Relaxed structures from a DFT study of Al(CH3)Br2 adsorbed on Al-terminated Al3Ta(110)

They can include metastable forms and reference structures, such as a clean host or a free molecule. Learned potentials proposed many of the starting structures, and made any amorphous part.

A slab (Al67Br2CH3Ta18), relaxed in rev-vdW-DF2 with the first 48 atoms held:
91
Lattice="10.8783 0 0 -2.7196 12.8247 0 0 0 25" pbc="T T F"
Al 1.36 2.138 6
Al 4.079 2.138 6
Al 6.799 2.138 6
Al 9.518 2.138 6
Al -1.36 6.412 6
Al 1.36 6.412 6
Al 4.079 6.412 6
Al 6.799 6.412 6
Al -1.36 10.687 6
Al 1.36 10.687 6
Al 4.079 10.687 6
Al 6.799 10.687 6
Al 0 0 7.36
Ta 2.72 0 7.36
Al 5.439 0 7.36
Ta 8.159 0 7.36
Ta 0 4.275 7.36
Al 2.72 4.275 7.36
Ta 5.439 4.275 7.36
Al 8.159 4.275 7.36
Al 0 8.55 7.36
Ta 2.72 8.55 7.36
Al 5.439 8.55 7.36
Ta 8.159 8.55 7.36
Al 1.36 2.138 8.72
Al 4.079 2.138 8.72
Al 6.799 2.138 8.72
Al 9.518 2.138 8.72
Al -1.36 6.412 8.72
Al 1.36 6.412 8.72
Al 4.079 6.412 8.72
Al 6.799 6.412 8.72
Al -1.36 10.687 8.72
Al 1.36 10.687 8.72
Al 4.079 10.687 8.72
Al 6.799 10.687 8.72
Ta 0 0 10.079
Al 2.72 0 10.079
Ta 5.439 0 10.079
Al 8.159 0 10.079
Al 0 4.275 10.079
Ta 2.72 4.275 10.079
Al 5.439 4.275 10.079
Ta 8.159 4.275 10.079
Ta 0 8.55 10.079
Al 2.72 8.55 10.079
Ta 5.439 8.55 10.079
Al 8.159 8.55 10.079
Al 1.36 2.138 11.412
Al 4.08 2.142 11.419
Al 6.801 2.136 11.416
Al 9.52 2.135 11.411
Al 1.362 6.416 11.384
Al 4.08 6.416 11.434
Al 6.794 6.41 11.402
Al 9.515 6.409 11.409
Al -1.362 10.689 11.412
Al 1.361 10.684 11.383
Al 4.079 10.685 11.434
Al 6.794 10.69 11.404
Ta 2.721 0.004 12.785
Ta 0.001 4.27 12.785
Ta 5.448 4.286 12.782
Ta 8.148 8.549 12.781
Ta 5.448 12.816 12.779
Ta 2.7 8.551 12.852
Al 0.006 0.01 12.996
Al 2.73 4.28 13.019
Al 8.164 4.26 12.999
Al -0.032 8.548 12.966
Al 5.43 8.551 13.017
Al 2.729 12.823 13.018
Al 9.512 2.124 14.05
Al 1.313 6.387 13.98
Al 6.824 6.397 14.023
Al 9.505 6.409 14.049
Al -1.376 10.691 14.05
Al 1.313 10.71 13.979
Al 6.818 10.704 14.028
Al 1.364 2.14 14.053
Al 4.089 2.147 14.061
Al 6.798 2.137 14.057
Al 4.111 6.376 14.157
Al 4.111 10.727 14.158
Al 2.568 8.534 15.646
Br 4.062 6.688 16.652
H 0.235 9.073 16.682
Br 3.905 10.492 16.656
C 1.077 8.41 16.94
H 0.683 7.382 17.003
H 1.433 8.688 17.945

A slab (Al67Br2CH3Ta18), relaxed in rev-vdW-DF2 with the first 48 atoms held:
91
Lattice="10.8783 0 0 -2.7196 12.8247 0 0 0 25" pbc="T T F"
Al 1.36 2.138 6
Al 4.079 2.138 6
Al 6.799 2.138 6
Al 9.518 2.138 6
Al -1.36 6.412 6
Al 1.36 6.412 6
Al 4.079 6.412 6
Al 6.799 6.412 6
Al -1.36 10.687 6
Al 1.36 10.687 6
Al 4.079 10.687 6
Al 6.799 10.687 6
Al 0 0 7.36
Ta 2.72 0 7.36
Al 5.439 0 7.36
Ta 8.159 0 7.36
Ta 0 4.275 7.36
Al 2.72 4.275 7.36
Ta 5.439 4.275 7.36
Al 8.159 4.275 7.36
Al 0 8.55 7.36
Ta 2.72 8.55 7.36
Al 5.439 8.55 7.36
Ta 8.159 8.55 7.36
Al 1.36 2.138 8.72
Al 4.079 2.138 8.72
Al 6.799 2.138 8.72
Al 9.518 2.138 8.72
Al -1.36 6.412 8.72
Al 1.36 6.412 8.72
Al 4.079 6.412 8.72
Al 6.799 6.412 8.72
Al -1.36 10.687 8.72
Al 1.36 10.687 8.72
Al 4.079 10.687 8.72
Al 6.799 10.687 8.72
Ta 0 0 10.079
Al 2.72 0 10.079
Ta 5.439 0 10.079
Al 8.159 0 10.079
Al 0 4.275 10.079
Ta 2.72 4.275 10.079
Al 5.439 4.275 10.079
Ta 8.159 4.275 10.079
Ta 0 8.55 10.079
Al 2.72 8.55 10.079
Ta 5.439 8.55 10.079
Al 8.159 8.55 10.079
Al 1.364 2.135 11.401
Al 4.079 2.141 11.434
Al 6.797 2.141 11.383
Al 9.521 2.135 11.412
Al -1.357 6.416 11.409
Al 1.365 6.415 11.404
Al 4.079 6.409 11.434
Al 6.797 6.409 11.383
Al -1.361 10.69 11.411
Al 1.358 10.69 11.416
Al 4.079 10.683 11.419
Al 6.799 10.687 11.412
Ta 2.71 0.01 12.779
Ta 0.011 4.276 12.781
Ta 2.711 8.54 12.781
Ta 8.158 8.554 12.784
Ta 5.438 12.821 12.787
Ta 5.459 4.275 12.853
Al 5.43 0.001 13.022
Al 2.729 4.275 13.018
Al 8.191 4.274 12.966
Al 5.429 8.543 13.015
Al -0.005 8.564 12.999
Al 8.152 12.814 12.997
Al 1.338 2.121 14.023
Al 6.844 2.114 13.98
Al -1.344 6.417 14.048
Al 1.338 6.428 14.027
Al 6.847 6.437 13.98
Al -1.354 10.7 14.05
Al 9.533 2.135 14.05
Al 1.359 10.688 14.056
Al 4.07 10.677 14.061
Al 6.796 10.684 14.054
Al 4.046 2.099 14.158
Al 4.049 6.45 14.158
Al 5.589 4.264 15.647
Br 4.121 2.402 16.654
H 7.861 4.927 16.742
Br 4.232 6.213 16.655
H 7.553 3.19 16.962
C 7.075 4.183 16.95
H 6.686 4.375 17.963

A slab (Al67Br2CH3Ta18), relaxed in rev-vdW-DF2 with the first 48 atoms held:
91
Lattice="10.8783 0 0 -2.7196 12.8247 0 0 0 25" pbc="T T F"
Al 1.36 2.138 6
Al 4.079 2.138 6
Al 6.799 2.138 6
Al 9.518 2.138 6
Al -1.36 6.412 6
Al 1.36 6.412 6
Al 4.079 6.412 6
Al 6.799 6.412 6
Al -1.36 10.687 6
Al 1.36 10.687 6
Al 4.079 10.687 6
Al 6.799 10.687 6
Al 0 0 7.36
Ta 2.72 0 7.36
Al 5.439 0 7.36
Ta 8.159 0 7.36
Ta 0 4.275 7.36
Al 2.72 4.275 7.36
Ta 5.439 4.275 7.36
Al 8.159 4.275 7.36
Al 0 8.55 7.36
Ta 2.72 8.55 7.36
Al 5.439 8.55 7.36
Ta 8.159 8.55 7.36
Al 1.36 2.138 8.72
Al 4.079 2.138 8.72
Al 6.799 2.138 8.72
Al 9.518 2.138 8.72
Al -1.36 6.412 8.72
Al 1.36 6.412 8.72
Al 4.079 6.412 8.72
Al 6.799 6.412 8.72
Al -1.36 10.687 8.72
Al 1.36 10.687 8.72
Al 4.079 10.687 8.72
Al 6.799 10.687 8.72
Ta 0 0 10.079
Al 2.72 0 10.079
Ta 5.439 0 10.079
Al 8.159 0 10.079
Al 0 4.275 10.079
Ta 2.72 4.275 10.079
Al 5.439 4.275 10.079
Ta 8.159 4.275 10.079
Ta 0 8.55 10.079
Al 2.72 8.55 10.079
Ta 5.439 8.55 10.079
Al 8.159 8.55 10.079
Al 1.36 2.138 11.412
Al 4.08 2.142 11.419
Al 6.8 2.135 11.416
Al 9.52 2.135 11.411
Al 1.362 6.416 11.383
Al 4.079 6.416 11.433
Al 6.793 6.41 11.404
Al 9.515 6.409 11.409
Al -1.362 10.69 11.412
Al 1.361 10.684 11.383
Al 4.079 10.684 11.434
Al 6.795 10.69 11.401
Ta 2.721 0.004 12.787
Ta 0.001 4.271 12.784
Ta 5.447 4.285 12.781
Ta 8.148 8.549 12.781
Ta 5.449 12.814 12.779
Ta 2.7 8.549 12.853
Al 0.007 0.011 12.997
Al 5.449 -0.001 13.022
Al 2.73 4.282 13.015
Al 8.164 4.261 12.999
Al -0.032 8.551 12.966
Al 5.43 8.55 13.018
Al 9.512 2.125 14.05
Al 1.311 6.388 13.98
Al 6.821 6.397 14.027
Al 9.503 6.408 14.048
Al 1.316 10.711 13.979
Al 6.821 10.704 14.023
Al 1.363 2.141 14.054
Al 4.089 2.148 14.061
Al 6.799 2.136 14.056
Al -1.374 10.69 14.05
Al 4.11 6.375 14.157
Al 4.112 10.726 14.159
Al 2.569 8.563 15.646
Br 3.918 6.612 16.655
H 0.274 7.948 16.723
Br 4.048 10.419 16.653
C 1.082 8.663 16.947
H 0.636 9.67 16.976
H 1.461 8.44 17.957

A slab (Al67Br2CH3Ta18), relaxed in rev-vdW-DF2 with the first 48 atoms held:
91
Lattice="10.8783 0 0 -2.7196 12.8247 0 0 0 25" pbc="T T F"
Al 1.36 2.138 6
Al 4.079 2.138 6
Al 6.799 2.138 6
Al 9.518 2.138 6
Al -1.36 6.412 6
Al 1.36 6.412 6
Al 4.079 6.412 6
Al 6.799 6.412 6
Al -1.36 10.687 6
Al 1.36 10.687 6
Al 4.079 10.687 6
Al 6.799 10.687 6
Al 0 0 7.36
Ta 2.72 0 7.36
Al 5.439 0 7.36
Ta 8.159 0 7.36
Ta 0 4.275 7.36
Al 2.72 4.275 7.36
Ta 5.439 4.275 7.36
Al 8.159 4.275 7.36
Al 0 8.55 7.36
Ta 2.72 8.55 7.36
Al 5.439 8.55 7.36
Ta 8.159 8.55 7.36
Al 1.36 2.138 8.72
Al 4.079 2.138 8.72
Al 6.799 2.138 8.72
Al 9.518 2.138 8.72
Al -1.36 6.412 8.72
Al 1.36 6.412 8.72
Al 4.079 6.412 8.72
Al 6.799 6.412 8.72
Al -1.36 10.687 8.72
Al 1.36 10.687 8.72
Al 4.079 10.687 8.72
Al 6.799 10.687 8.72
Ta 0 0 10.079
Al 2.72 0 10.079
Ta 5.439 0 10.079
Al 8.159 0 10.079
Al 0 4.275 10.079
Ta 2.72 4.275 10.079
Al 5.439 4.275 10.079
Ta 8.159 4.275 10.079
Ta 0 8.55 10.079
Al 2.72 8.55 10.079
Ta 5.439 8.55 10.079
Al 8.159 8.55 10.079
Al 1.361 2.131 11.422
Al 4.077 2.131 11.423
Al 6.799 2.142 11.392
Al 9.519 2.141 11.394
Al 1.362 6.409 11.418
Al 4.078 6.411 11.414
Al 6.8 6.417 11.411
Al 9.517 6.414 11.413
Al -1.361 10.69 11.396
Al 1.361 10.69 11.396
Al 4.077 10.686 11.419
Al 6.799 10.686 11.418
Ta 8.157 0.004 12.778
Ta -0.007 4.259 12.776
Ta 5.446 4.265 12.777
Ta 2.721 8.544 12.79
Ta 8.156 8.547 12.788
Ta 2.72 0.006 12.86
Al 5.45 0.023 12.981
Al 10.867 0.023 12.981
Al 2.718 4.246 13.042
Al 8.159 4.296 12.983
Al 0 8.53 13.02
Al 5.438 8.548 13.013
Al 6.827 2.156 14.015
Al 9.489 2.153 14.017
Al 6.795 6.402 14.05
Al -1.391 10.659 14.007
Al 1.388 10.659 14.006
Al 1.309 2.163 14.132
Al 4.131 2.167 14.13
Al -1.355 6.399 14.055
Al 1.356 6.395 14.058
Al 4.08 6.397 14.053
Al 4.089 10.692 14.06
Al 6.789 10.692 14.059
Al 2.724 0.049 15.664
Br 0.928 1.641 16.59
Br 4.516 1.644 16.589
H 0.893 10.843 17.03
H -0.884 10.85 17.038
C 0.007 11.5 17.088
H 0.013 11.981 18.079

A slab (Al67Br2CH3Ta18), relaxed in rev-vdW-DF2 with the first 48 atoms held:
91
Lattice="10.8783 0 0 -2.7196 12.8247 0 0 0 25" pbc="T T F"
Al 1.36 2.138 6
Al 4.079 2.138 6
Al 6.799 2.138 6
Al 9.518 2.138 6
Al -1.36 6.412 6
Al 1.36 6.412 6
Al 4.079 6.412 6
Al 6.799 6.412 6
Al -1.36 10.687 6
Al 1.36 10.687 6
Al 4.079 10.687 6
Al 6.799 10.687 6
Al 0 0 7.36
Ta 2.72 0 7.36
Al 5.439 0 7.36
Ta 8.159 0 7.36
Ta 0 4.275 7.36
Al 2.72 4.275 7.36
Ta 5.439 4.275 7.36
Al 8.159 4.275 7.36
Al 0 8.55 7.36
Ta 2.72 8.55 7.36
Al 5.439 8.55 7.36
Ta 8.159 8.55 7.36
Al 1.36 2.138 8.72
Al 4.079 2.138 8.72
Al 6.799 2.138 8.72
Al 9.518 2.138 8.72
Al -1.36 6.412 8.72
Al 1.36 6.412 8.72
Al 4.079 6.412 8.72
Al 6.799 6.412 8.72
Al -1.36 10.687 8.72
Al 1.36 10.687 8.72
Al 4.079 10.687 8.72
Al 6.799 10.687 8.72
Ta 0 0 10.079
Al 2.72 0 10.079
Ta 5.439 0 10.079
Al 8.159 0 10.079
Al 0 4.275 10.079
Ta 2.72 4.275 10.079
Al 5.439 4.275 10.079
Ta 8.159 4.275 10.079
Ta 0 8.55 10.079
Al 2.72 8.55 10.079
Ta 5.439 8.55 10.079
Al 8.159 8.55 10.079
Al 1.36 2.141 11.434
Al 4.074 2.135 11.402
Al 6.795 2.134 11.409
Al 9.521 2.141 11.384
Al -1.359 6.409 11.383
Al 1.36 6.41 11.434
Al 4.075 6.415 11.403
Al 6.797 6.415 11.412
Al -1.359 10.692 11.419
Al 1.362 10.685 11.416
Al 4.081 10.684 11.411
Al 6.799 10.688 11.412
Ta 2.728 0.011 12.782
Ta 5.428 4.274 12.781
Ta 2.729 8.541 12.779
Ta 8.16 8.554 12.786
Ta 5.441 12.82 12.785
Ta -0.02 4.275 12.853
Al 0.011 0.005 13.018
Al 2.711 4.276 13.018
Al 8.127 4.274 12.967
Al 0.009 8.548 13.019
Al 5.445 8.56 12.997
Al 2.725 12.81 12.999
Al 4.104 2.122 14.023
Al 6.785 2.134 14.048
Al 9.472 2.112 13.979
Al 4.1 6.429 14.027
Al 6.784 6.416 14.05
Al 9.473 6.436 13.979
Al 4.073 10.675 14.05
Al -1.35 10.697 14.061
Al 1.36 10.687 14.057
Al 6.803 10.691 14.053
Al 1.392 2.101 14.157
Al 1.392 6.452 14.159
Al -0.15 4.264 15.647
Br 1.313 2.394 16.653
Br 1.213 6.205 16.656
H 8.467 4.941 16.755
H 8.752 3.196 16.947
C 9.244 4.183 16.951
H 9.635 4.353 17.966
